Relaxed structures from a DFT study of a free-standing (011) film of 8 cation layers cut from antipolar orthorhombic (Pbca) ZrO2; indexed on a 10.1 × 5.3 × 5.1 Å cell, with 6 H2O taken up on each face per 74 Å² cell

They can include metastable forms, forms that only their symmetry keeps from distorting, and reference structures, such as a clean host or a free molecule. Many lattices were held, and may come from another functional. Learned potentials proposed many of the starting structures, and made any amorphous part.

A film (24 H, 76 O and 32 Zr atoms), relaxed in r2SCAN+rVV10:
132
Lattice="7.3182 0 0 0 10.0684 0 0 0 31.9" pbc="T T F"
H 4.34 7.066 6.994
H 2.641 9.871 7.01
H 4.012 4.745 7.102
H 0.71 5.059 7.344
H 6.264 1.951 7.381
H 1.271 2.237 7.647
O 2.262 2.202 7.635
H 2.569 3.159 7.593
O 7.104 4.961 7.619
O 3.421 9.854 7.574
O 3.26 4.665 7.697
H 3.706 8.854 7.684
H 6.989 3.991 7.785
O 4.132 7.444 7.852
O 6.936 2.204 8.022
O 1.355 7.098 8.569
H 1.331 8.07 8.586
H 5.47 7.9 8.796
H 3.876 3.547 8.867
Zr 3.203 6.124 9.348
Zr 3.119 1.009 9.438
O 5.088 0.305 9.539
O 1.371 9.866 9.473
O 4.037 2.909 9.606
O 5.207 5.292 9.642
O 6.096 7.927 9.563
O 1.566 4.895 9.683
Zr 7.132 6.07 9.704
Zr 7.026 1.06 9.807
O 1.398 2.147 10.4
O 3.291 7.92 10.427
Zr 5.003 8.889 11.2
Zr 5.056 3.93 11.268
O 3.34 0.216 11.377
O 6.105 2.137 11.368
O 7.002 4.749 11.37
O 3.353 5.261 11.368
O 0.558 7.135 11.369
Zr 1.681 3.865 11.491
Zr 1.628 8.867 11.468
O 7.015 9.791 11.461
O 3.378 2.896 12.297
O 5.212 7.161 12.299
O 1.53 0.215 13.147
Zr 6.913 1.167 13.116
Zr 6.943 6.2 13.081
O 5.143 9.85 13.145
O 0.663 2.894 13.232
O 5.291 4.805 13.242
O 1.611 5.258 13.249
O 2.492 7.952 13.178
Zr 3.5 1.161 13.348
Zr 3.544 6.197 13.313
O 5.25 2.106 14.141
O 7.101 7.956 14.113
Zr 1.493 3.868 14.915
Zr 1.516 8.902 14.893
O 3.431 4.799 14.984
O 7.074 5.255 15.007
O 4.387 7.146 15.024
O 7.172 0.226 15.066
O 2.541 2.104 15.058
Zr 5.427 8.903 15.138
O 3.494 9.835 15.091
Zr 5.412 3.866 15.18
O 1.677 7.144 15.929
O 7.139 2.916 15.972
Zr 3.405 6.193 16.72
O 5.322 0.225 16.81
Zr 3.391 1.158 16.763
O 6.275 7.956 16.843
O 1.645 9.833 16.835
O 4.43 2.914 16.876
O 1.741 4.805 16.893
O 5.384 5.261 16.917
Zr 7.302 1.157 17.008
Zr 0.003 6.192 16.986
O 1.716 2.104 17.787
O 3.566 7.953 17.76
Zr 5.274 3.863 18.588
Zr 5.315 8.898 18.552
O 6.325 2.108 18.722
O 7.205 4.801 18.651
O 3.525 5.254 18.659
O 0.833 7.165 18.669
O 3.671 0.209 18.755
Zr 1.873 3.86 18.819
Zr 1.902 8.892 18.784
O 7.285 9.844 18.753
O 3.604 2.898 19.601
O 5.437 7.162 19.603
O 1.8 0.267 20.439
Zr 7.186 1.191 20.433
Zr 7.136 6.193 20.412
O 0.94 2.921 20.531
O 5.464 4.798 20.533
O 1.813 5.308 20.53
O 2.708 7.92 20.532
O 5.474 9.842 20.522
Zr 3.76 6.129 20.632
Zr 3.811 1.17 20.699
O 5.524 2.138 21.473
O 0.097 7.912 21.501
Zr 1.788 8.999 22.093
Zr 1.685 3.985 22.196
O 7.25 5.162 22.219
O 2.719 2.128 22.338
O 3.608 4.765 22.257
O 4.778 7.148 22.294
O 0.124 0.192 22.428
O 3.726 9.752 22.359
Zr 5.694 9.048 22.462
Zr 5.613 3.934 22.553
H 4.938 6.51 23.034
H 3.347 2.155 23.105
H 0.165 1.987 23.316
O 0.143 2.959 23.332
O 1.878 7.849 23.875
O 4.685 2.612 24.048
H 1.825 6.06 24.116
H 5.107 1.2 24.218
O 5.55 5.392 24.203
O 5.389 0.199 24.327
O 1.716 5.089 24.283
H 6.244 6.899 24.309
H 0.225 7.817 24.251
O 6.553 7.854 24.265
H 2.55 8.101 24.517
H 0.792 4.987 24.56
H 4.795 5.312 24.794
H 6.166 0.178 24.894
H 4.475 2.989 24.906

A film (24 H, 76 O and 32 Zr atoms), relaxed in r2SCAN+rVV10:
132
Lattice="7.3182 0 0 0 10.0684 0 0 0 32" pbc="T T F"
H 4.347 7.067 6.986
H 2.647 9.877 6.994
H 4.017 4.744 7.094
H 0.707 5.066 7.33
H 6.265 1.956 7.377
H 1.27 2.24 7.642
O 2.26 2.203 7.626
H 2.569 3.159 7.583
O 7.101 4.966 7.608
O 3.425 9.858 7.559
O 3.263 4.665 7.687
H 3.709 8.858 7.67
H 6.989 3.996 7.775
O 4.134 7.446 7.842
O 6.936 2.209 8.019
O 1.355 7.099 8.555
H 1.333 8.07 8.573
H 5.471 7.903 8.788
H 3.877 3.547 8.856
Zr 3.203 6.126 9.336
Zr 3.12 1.009 9.427
O 5.089 0.306 9.532
O 1.372 9.867 9.465
O 4.038 2.909 9.595
O 5.208 5.294 9.632
O 6.098 7.929 9.555
O 1.566 4.896 9.672
Zr 7.134 6.072 9.695
Zr 7.027 1.061 9.802
O 1.4 2.148 10.392
O 3.292 7.921 10.417
Zr 5.004 8.89 11.192
Zr 5.055 3.931 11.256
O 3.341 0.217 11.369
O 6.105 2.138 11.361
O 7.003 4.75 11.361
O 3.353 5.262 11.357
O 0.559 7.137 11.36
Zr 1.681 3.867 11.48
Zr 1.63 8.868 11.461
O 7.016 9.793 11.454
O 3.38 2.897 12.287
O 5.213 7.161 12.289
O 1.532 0.215 13.14
Zr 6.914 1.168 13.109
Zr 6.944 6.201 13.071
O 5.145 9.85 13.136
O 0.664 2.895 13.223
O 5.292 4.805 13.231
O 1.612 5.259 13.24
O 2.493 7.952 13.17
Zr 3.501 1.161 13.336
Zr 3.545 6.197 13.305
O 5.25 2.105 14.133
O 7.102 7.956 14.104
Zr 1.495 3.868 14.905
Zr 1.517 8.901 14.885
O 2.542 2.105 15.047
O 3.433 4.799 14.975
O 7.075 5.256 14.997
O 4.388 7.145 15.015
O 7.172 0.226 15.058
Zr 5.428 8.901 15.133
O 3.496 9.834 15.08
Zr 5.412 3.867 15.167
O 1.677 7.144 15.922
O 7.139 2.917 15.962
Zr 3.393 1.158 16.748
Zr 3.407 6.193 16.713
O 5.324 0.225 16.8
O 6.276 7.954 16.835
O 1.646 9.837 16.822
O 4.431 2.914 16.866
O 1.743 4.805 16.885
O 5.384 5.259 16.907
Zr 7.3 1.159 16.998
Zr 0.003 6.189 16.977
O 3.57 7.954 17.745
O 1.717 2.104 17.776
Zr 5.273 3.859 18.575
O 7.206 4.799 18.641
Zr 5.319 8.9 18.551
O 3.678 0.209 18.74
O 6.323 2.106 18.714
O 3.526 5.255 18.653
O 0.831 7.164 18.661
O 7.283 9.84 18.738
Zr 1.873 3.858 18.812
Zr 1.905 8.89 18.764
O 3.603 2.9 19.598
O 5.435 7.16 19.595
O 1.803 0.262 20.407
Zr 7.189 1.176 20.425
Zr 7.141 6.206 20.4
O 0.938 2.921 20.526
O 5.472 4.803 20.524
O 1.815 5.31 20.528
O 2.712 7.916 20.506
O 5.476 9.845 20.52
Zr 3.76 6.132 20.625
Zr 3.816 1.155 20.682
O 5.519 2.139 21.474
O 0.099 7.901 21.501
Zr 1.787 8.994 22.073
Zr 1.683 3.982 22.183
O 3.617 4.737 22.244
O 7.251 5.164 22.216
O 2.697 2.114 22.328
O 4.757 7.152 22.296
O 3.707 9.763 22.328
O 0.144 0.197 22.393
Zr 5.626 3.941 22.507
Zr 5.688 9.065 22.505
H 4.903 6.511 23.029
H 3.23 2.02 23.135
H 0.15 1.987 23.309
O 0.135 2.96 23.326
O 1.904 7.816 23.838
O 4.739 2.523 24.127
H 1.842 6.055 24.103
H 5.065 1.501 24.191
O 5.501 5.302 24.207
H 0.248 7.739 24.226
O 5.4 0.133 24.263
O 1.742 5.081 24.273
H 6.261 6.832 24.296
O 6.578 7.777 24.262
H 2.585 8.076 24.467
H 0.829 4.968 24.576
H 4.69 5.261 24.725
H 6.104 10.046 24.9
H 4.798 2.89 25.014

A film (24 H, 76 O and 32 Zr atoms), relaxed in r2SCAN+rVV10:
132
Lattice="7.3182 0 0 0 10.0684 0 0 0 32.1" pbc="T T F"
H 4.018 7.177 6.977
H 2.717 0.023 7.094
H 4.127 4.807 7.262
H 0.673 5.095 7.413
H 6.233 1.988 7.527
O 2.241 2.289 7.733
H 2.558 3.235 7.698
O 7.079 4.983 7.72
O 3.42 9.934 7.732
H 1.253 2.326 7.767
O 3.318 4.766 7.782
H 3.755 8.565 7.802
H 6.978 4.009 7.89
O 4.08 7.543 7.864
O 6.915 2.249 8.155
O 1.368 7.105 8.665
H 1.353 8.078 8.682
H 5.591 8.044 8.855
H 3.919 3.555 8.959
Zr 3.134 1.001 9.49
Zr 3.194 6.124 9.485
O 1.36 9.87 9.6
O 5.116 0.303 9.665
O 4.066 2.915 9.693
O 5.204 5.329 9.747
O 6.124 7.951 9.663
O 1.57 4.901 9.777
Zr 7.14 6.082 9.808
Zr 7.035 1.073 9.92
O 1.404 2.165 10.494
O 3.303 7.927 10.516
Zr 5.006 8.909 11.308
Zr 5.06 3.934 11.365
O 3.345 0.219 11.472
O 6.109 2.15 11.486
O 7.006 4.756 11.465
O 3.349 5.263 11.468
O 0.566 7.144 11.465
Zr 1.68 3.86 11.595
Zr 1.632 8.889 11.566
O 7.018 9.803 11.585
O 3.386 2.904 12.394
O 5.218 7.164 12.393
Zr 6.916 1.175 13.227
Zr 6.948 6.207 13.181
O 1.539 0.226 13.253
O 0.671 2.903 13.333
O 5.295 4.809 13.339
O 2.5 7.96 13.277
O 5.144 9.857 13.251
Zr 3.503 1.165 13.441
O 1.616 5.267 13.353
Zr 3.549 6.206 13.418
O 5.251 2.111 14.248
O 7.105 7.962 14.214
Zr 1.5 3.876 15.018
Zr 1.523 8.907 14.992
O 3.437 4.806 15.086
O 7.077 5.262 15.107
O 4.392 7.151 15.124
O 7.176 0.23 15.169
O 2.546 2.112 15.156
Zr 5.431 8.908 15.242
O 3.499 9.84 15.191
Zr 5.415 3.873 15.279
O 1.681 7.15 16.031
O 7.143 2.923 16.071
Zr 3.409 6.199 16.824
O 5.328 0.233 16.909
Zr 3.397 1.165 16.858
O 6.278 7.96 16.945
O 1.65 9.843 16.932
O 4.433 2.923 16.977
O 1.746 4.812 16.995
O 5.387 5.267 17.017
Zr 7.305 1.165 17.108
Zr 0.005 6.197 17.085
O 1.72 2.112 17.887
O 3.573 7.962 17.854
Zr 5.276 3.867 18.685
Zr 5.321 8.908 18.658
O 3.68 0.217 18.849
O 6.326 2.114 18.824
O 7.208 4.807 18.75
O 3.528 5.264 18.763
O 0.833 7.172 18.769
O 7.286 9.848 18.848
Zr 1.875 3.865 18.922
Zr 1.908 8.898 18.875
O 3.606 2.909 19.708
O 5.437 7.17 19.707
O 1.805 0.272 20.516
Zr 7.192 1.185 20.535
Zr 7.143 6.214 20.507
O 0.939 2.931 20.637
O 5.473 4.811 20.633
O 1.818 5.318 20.638
O 2.714 7.925 20.615
O 5.479 9.855 20.628
Zr 3.763 6.14 20.736
Zr 3.818 1.165 20.792
O 5.521 2.148 21.585
O 0.101 7.91 21.608
Zr 1.788 9.003 22.181
Zr 1.684 3.994 22.295
O 7.251 5.173 22.323
O 2.699 2.125 22.437
O 3.619 4.747 22.357
O 4.757 7.161 22.407
O 3.708 9.772 22.436
O 0.146 0.206 22.502
Zr 5.628 3.951 22.617
Zr 5.69 9.074 22.611
H 4.904 6.521 23.141
H 3.233 2.033 23.244
H 0.153 1.997 23.419
O 0.137 2.97 23.437
O 1.906 7.831 23.949
O 4.739 2.534 24.235
H 1.841 6.072 24.21
H 5.066 1.51 24.298
O 5.511 5.312 24.319
H 0.25 7.754 24.335
O 5.403 0.147 24.368
O 1.737 5.099 24.379
H 6.265 6.843 24.402
O 6.58 7.789 24.367
H 2.587 8.092 24.577
H 0.822 4.99 24.68
H 4.705 5.272 24.845
H 6.108 10.063 25.004
H 4.795 2.899 25.123

A film (24 H, 76 O and 32 Zr atoms), relaxed in r2SCAN+rVV10:
132
Lattice="7.3182 0 0 0 10.0684 0 0 0 32.3" pbc="T T F"
H 3.367 6.435 7.021
H 3.93 2.672 7.133
H 4.263 4.233 7.147
H 7.041 6.507 7.133
O 4.654 3.336 7.199
H 6.38 0.61 7.34
H 2.035 0.993 7.367
H 5.574 5.993 7.563
O 6.566 5.871 7.679
O 3.92 5.981 7.665
O 2.836 1.346 7.777
O 7.122 0.369 7.903
H 6.194 3.217 8.099
H 0.314 3.517 8.772
O 1.442 7.176 8.774
H 1.449 8.151 8.832
O 6.786 3.043 8.866
H 4.243 3.335 8.944
H 6.092 8.555 8.918
O 1.53 4.887 9.749
Zr 3.2 6.141 9.66
O 6.056 7.974 9.691
O 5.038 0.337 9.76
Zr 3.127 1.102 9.764
O 3.912 3.075 9.829
O 1.524 9.815 9.788
Zr 7.077 0.98 9.852
O 5.197 5.364 9.917
Zr 7.138 6.133 9.892
O 1.382 2.16 10.552
O 3.316 7.883 10.643
Zr 5.023 8.91 11.41
Zr 5.085 3.914 11.466
O 6.074 2.129 11.562
O 7.03 4.767 11.555
O 3.301 5.24 11.588
O 0.56 7.143 11.552
O 7.018 9.811 11.599
O 3.371 0.137 11.681
Zr 1.664 3.859 11.671
Zr 1.632 8.887 11.697
O 3.363 2.849 12.437
O 5.222 7.16 12.478
O 1.51 0.224 13.349
Zr 6.907 1.185 13.263
Zr 6.948 6.195 13.28
O 0.676 2.909 13.405
O 5.292 4.802 13.429
O 2.492 7.942 13.406
O 5.193 9.845 13.365
O 1.609 5.262 13.455
Zr 3.542 6.203 13.523
Zr 3.518 1.155 13.562
O 5.248 2.121 14.327
O 7.109 7.952 14.309
Zr 1.491 3.87 15.11
Zr 1.511 8.911 15.103
O 3.434 4.802 15.18
O 7.07 5.259 15.207
O 4.4 7.145 15.226
O 7.172 0.232 15.266
O 2.537 2.109 15.253
Zr 5.441 8.911 15.335
O 3.501 9.836 15.287
Zr 5.412 3.869 15.38
O 1.68 7.15 16.143
O 7.142 2.919 16.156
Zr 3.41 6.199 16.919
O 5.322 0.234 17.011
Zr 3.383 1.159 16.964
O 6.284 7.961 17.046
O 1.652 9.837 17.033
O 4.421 2.925 17.074
O 1.751 4.81 17.093
O 5.388 5.267 17.12
Zr 7.313 1.157 17.196
Zr 0.011 6.199 17.19
O 1.714 2.118 17.99
O 3.574 7.948 17.972
Zr 5.304 8.914 18.736
Zr 5.281 3.865 18.778
O 7.214 4.807 18.844
O 3.631 0.224 18.933
O 6.331 2.127 18.893
O 3.53 5.267 18.87
O 0.827 7.161 18.894
O 7.314 9.845 18.949
Zr 1.874 3.875 19.019
Zr 1.916 8.885 19.034
O 3.601 2.909 19.822
O 5.459 7.22 19.861
Zr 7.191 1.181 20.601
Zr 7.158 6.21 20.629
O 5.453 9.931 20.617
O 1.805 0.258 20.699
O 0.944 2.926 20.747
O 5.521 4.83 20.711
O 1.792 5.303 20.744
O 2.749 7.941 20.736
Zr 3.737 6.156 20.831
Zr 3.803 1.159 20.889
O 5.508 2.187 21.655
O 0.121 7.908 21.747
Zr 1.686 3.935 22.407
O 3.626 4.706 22.382
Zr 1.745 9.088 22.445
O 7.298 0.253 22.51
O 7.293 5.181 22.55
O 4.909 6.994 22.469
Zr 5.696 8.966 22.534
O 3.785 9.732 22.537
O 2.769 2.096 22.609
Zr 5.621 3.928 22.639
H 2.723 1.511 23.378
H 4.576 6.734 23.354
O 2.032 7.026 23.432
H 0.056 1.918 23.466
O 0.063 2.893 23.525
H 1.186 6.55 23.522
H 2.623 6.85 24.2
O 1.706 9.704 24.392
O 5.984 8.722 24.522
O 4.9 4.088 24.634
O 2.254 4.199 24.619
H 3.246 4.076 24.736
H 6.783 9.076 24.935
H 2.45 9.465 24.953
O 4.162 6.733 25.098
H 1.778 3.563 25.163
H 4.554 5.835 25.151
H 4.886 7.396 25.165
H 5.451 3.634 25.279

A film (24 H, 76 O and 32 Zr atoms), relaxed in r2SCAN+rVV10:
132
Lattice="7.3182 0 0 0 10.0684 0 0 0 32.2" pbc="T T F"
H 3.372 6.437 6.979
H 3.938 2.675 7.089
H 4.27 4.236 7.104
H 7.046 6.512 7.091
O 4.661 3.339 7.155
H 6.376 0.602 7.302
H 2.046 0.993 7.321
H 5.579 5.997 7.521
O 6.571 5.875 7.637
O 3.925 5.982 7.623
O 2.845 1.348 7.734
O 7.121 0.364 7.863
H 6.201 3.22 8.053
H 0.321 3.52 8.728
O 1.448 7.179 8.731
O 6.793 3.045 8.821
H 1.454 8.154 8.789
H 4.25 3.338 8.9
H 6.104 8.56 8.876
Zr 3.206 6.143 9.618
O 6.062 7.977 9.648
O 5.043 0.34 9.719
Zr 3.132 1.105 9.722
O 1.535 4.89 9.707
O 1.53 9.818 9.745
Zr 7.082 0.982 9.81
O 3.918 3.078 9.786
Zr 7.143 6.136 9.849
O 5.202 5.367 9.874
O 1.388 2.164 10.508
O 3.321 7.885 10.601
Zr 5.091 3.916 11.423
Zr 5.028 8.913 11.368
O 6.08 2.132 11.52
O 7.036 4.77 11.513
O 3.307 5.242 11.546
O 0.566 7.146 11.51
O 3.376 0.14 11.639
Zr 1.67 3.861 11.629
O 7.023 9.814 11.556
Zr 1.638 8.89 11.653
O 3.369 2.851 12.393
O 5.227 7.163 12.435
Zr 6.912 1.187 13.221
Zr 6.954 6.197 13.238
O 1.515 0.226 13.306
O 5.197 9.847 13.324
O 0.682 2.911 13.364
O 5.297 4.805 13.386
O 1.615 5.264 13.413
O 2.496 7.945 13.363
Zr 3.524 1.158 13.52
Zr 3.548 6.206 13.48
O 5.254 2.124 14.283
O 7.113 7.953 14.269
Zr 1.497 3.872 15.068
O 3.439 4.804 15.137
Zr 1.515 8.914 15.057
O 7.176 0.234 15.223
O 2.544 2.112 15.208
O 7.076 5.262 15.164
O 4.405 7.146 15.182
O 3.504 9.838 15.246
Zr 5.418 3.873 15.336
Zr 5.443 8.913 15.295
O 7.147 2.923 16.115
O 1.684 7.156 16.105
Zr 3.391 1.165 16.922
Zr 3.416 6.198 16.878
O 5.327 0.237 16.967
O 4.43 2.928 17.027
O 6.281 7.959 17.009
O 1.652 9.843 16.989
O 1.758 4.812 17.051
O 5.393 5.27 17.079
Zr 0.017 6.201 17.148
Zr 7.311 1.164 17.157
O 1.719 2.118 17.942
O 3.583 7.949 17.923
Zr 5.285 3.866 18.737
Zr 5.304 8.912 18.699
O 7.219 4.803 18.801
O 3.537 5.274 18.833
O 3.646 0.224 18.889
O 6.336 2.126 18.859
O 0.82 7.167 18.85
O 7.297 9.846 18.909
Zr 1.884 3.875 18.978
Zr 1.911 8.891 18.958
O 3.614 2.9 19.758
O 5.455 7.24 19.863
O 1.807 0.233 20.62
Zr 7.201 1.181 20.572
Zr 7.166 6.182 20.586
O 5.44 9.924 20.609
O 0.968 2.906 20.694
O 5.509 4.841 20.665
O 1.797 5.303 20.693
O 2.734 7.943 20.667
Zr 3.748 6.153 20.808
Zr 3.786 1.175 20.854
O 5.504 2.178 21.628
O 0.096 7.869 21.739
O 3.617 4.706 22.317
Zr 1.784 8.994 22.339
Zr 1.683 3.936 22.374
O 0.036 0.215 22.469
O 2.732 2.074 22.532
O 7.285 5.156 22.473
Zr 5.694 8.958 22.468
O 3.752 9.719 22.537
Zr 5.619 3.931 22.626
O 4.873 7.023 22.558
H 4.078 6.987 23.157
H 3.071 1.804 23.414
H 0.058 1.909 23.401
O 2.415 7.294 23.428
O 0.064 2.881 23.474
H 1.83 6.58 23.701
O 4.813 3.921 24.532
O 2.277 4.222 24.538
O 6 9.164 24.521
H 3.297 4.097 24.639
O 1.31 9.384 24.623
H 0.302 9.376 24.714
H 4.223 0.64 24.843
H 1.633 8.527 24.94
H 2.721 0.571 25.105
O 3.468 1.191 25.097
H 1.827 3.597 25.116
H 5.576 8.55 25.129
H 5.235 3.401 25.221

A film (24 H, 76 O and 32 Zr atoms), relaxed in r2SCAN+rVV10:
132
Lattice="7.3182 0 0 0 10.0684 0 0 0 32.2" pbc="T T F"
H 3.372 6.44 6.979
H 3.931 2.675 7.089
H 4.266 4.236 7.103
H 7.045 6.508 7.088
O 4.656 3.338 7.157
H 6.4 0.638 7.285
H 2.028 1.002 7.329
H 5.577 5.996 7.52
O 6.569 5.874 7.636
O 3.925 5.985 7.622
O 2.836 1.35 7.732
O 7.137 0.391 7.853
H 6.198 3.224 8.061
H 0.318 3.519 8.733
O 1.447 7.177 8.73
O 6.786 3.053 8.832
H 1.453 8.152 8.788
H 4.245 3.338 8.9
H 6.079 8.552 8.872
Zr 3.205 6.143 9.618
O 6.063 7.977 9.649
O 5.043 0.337 9.712
Zr 3.131 1.103 9.717
O 1.535 4.889 9.706
O 1.528 9.816 9.743
Zr 7.081 0.982 9.807
O 3.915 3.077 9.786
Zr 7.143 6.135 9.848
O 5.2 5.367 9.873
O 1.386 2.162 10.507
O 3.32 7.885 10.599
Zr 5.09 3.916 11.422
Zr 5.028 8.912 11.368
O 6.077 2.13 11.518
O 7.035 4.769 11.512
O 3.305 5.242 11.545
O 0.564 7.146 11.508
O 3.377 0.14 11.636
Zr 1.669 3.86 11.627
O 7.022 9.813 11.555
Zr 1.637 8.89 11.651
O 3.368 2.851 12.392
O 5.226 7.163 12.436
Zr 6.911 1.186 13.219
Zr 6.952 6.196 13.238
O 1.515 0.226 13.303
O 5.197 9.847 13.321
O 0.681 2.91 13.36
O 5.295 4.804 13.386
O 1.613 5.264 13.412
O 2.496 7.943 13.362
Zr 3.523 1.158 13.516
Zr 3.547 6.204 13.48
O 5.253 2.123 14.283
O 7.114 7.952 14.266
Zr 1.494 3.872 15.065
O 3.436 4.805 15.138
Zr 1.516 8.911 15.056
O 7.176 0.231 15.219
O 2.544 2.113 15.204
O 7.073 5.264 15.166
O 4.403 7.146 15.183
O 3.504 9.838 15.24
Zr 5.417 3.871 15.338
Zr 5.443 8.912 15.291
O 7.148 2.921 16.105
O 1.682 7.156 16.11
Zr 3.392 1.166 16.915
Zr 3.415 6.197 16.878
O 5.326 0.232 16.962
O 4.428 2.932 17.029
O 6.283 7.956 17.006
O 1.656 9.84 16.986
Zr 7.313 1.16 17.146
O 1.751 4.813 17.052
O 5.394 5.267 17.084
Zr 0.013 6.199 17.155
O 1.718 2.119 17.935
O 3.583 7.946 17.927
Zr 5.281 3.871 18.749
Zr 5.308 8.904 18.696
O 6.332 2.128 18.834
O 7.212 4.81 18.82
O 3.536 5.281 18.835
O 3.645 0.223 18.879
O 0.819 7.166 18.86
O 7.299 9.843 18.895
Zr 1.881 3.876 18.969
Zr 1.912 8.884 18.964
O 3.604 2.911 19.747
O 5.459 7.223 19.859
Zr 7.187 1.183 20.545
O 1.802 0.233 20.612
Zr 7.166 6.19 20.605
O 5.446 9.912 20.592
O 0.956 2.908 20.674
O 5.492 4.838 20.705
O 1.812 5.3 20.694
O 2.737 7.943 20.683
Zr 3.79 1.167 20.82
Zr 3.749 6.154 20.813
O 5.503 2.188 21.56
O 0.101 7.878 21.776
Zr 1.671 3.92 22.344
O 3.602 4.73 22.395
Zr 1.778 9.063 22.364
O 0.025 0.255 22.459
O 2.692 2.046 22.483
O 7.294 5.133 22.453
Zr 5.695 9.006 22.501
O 3.768 9.749 22.527
O 4.805 7.093 22.591
Zr 5.573 3.889 22.671
H 3.904 7.172 23.088
H 3.311 2.041 23.25
H 0.033 1.909 23.422
O 0.034 2.883 23.492
O 2.472 7.392 23.486
H 1.991 6.603 23.748
H 5.377 6.209 23.926
O 4.476 2.922 24.237
O 5.679 5.469 24.515
H 6.634 5.611 24.542
O 6.11 9.048 24.521
H 3.138 3.699 24.628
O 2.197 4.088 24.572
O 1.359 9.551 24.583
H 0.369 9.426 24.718
H 4.997 2.496 24.923
H 1.587 3.458 24.979
H 1.795 8.813 25.028
H 5.557 8.696 25.221
